Relaxed surfaces of Rb2MgZn2Si2H12 (R-3m)

Miller indices refer to the conventional cell with roughly a = 5.5 Å, c = 33.9 Å. A slab's termination, or an adsorbate's site, needn't be the most stable one. Unless it was free, the lattice is the bulk crystal's, which may come from another functional.

A (0001) slab (12 H, 1 Mg, 2 Rb, 2 Si and 2 Zn atoms), relaxed in r2SCAN:
19
Lattice="5.566 0 0 -2.783 4.8203 0 0 0 25.3352" pbc="T T F"
H 1.175 0.679 7.95
H 4.391 0.679 7.95
H 2.783 3.463 7.95
Si 0 0 8.59
Rb 2.783 1.607 10.352
Zn 0 0 10.996
H 0 1.557 11.574
H -1.435 4.042 11.574
H 1.435 4.042 11.574
Mg 0 3.214 12.668
H 2.783 0.05 13.761
H 1.435 2.385 13.761
H 4.131 2.385 13.761
Zn 2.783 1.607 14.339
Rb 0 0 14.983
Si 2.783 1.607 16.746
H 1.608 0.928 17.385
H 3.958 0.928 17.385
H 2.783 2.964 17.385
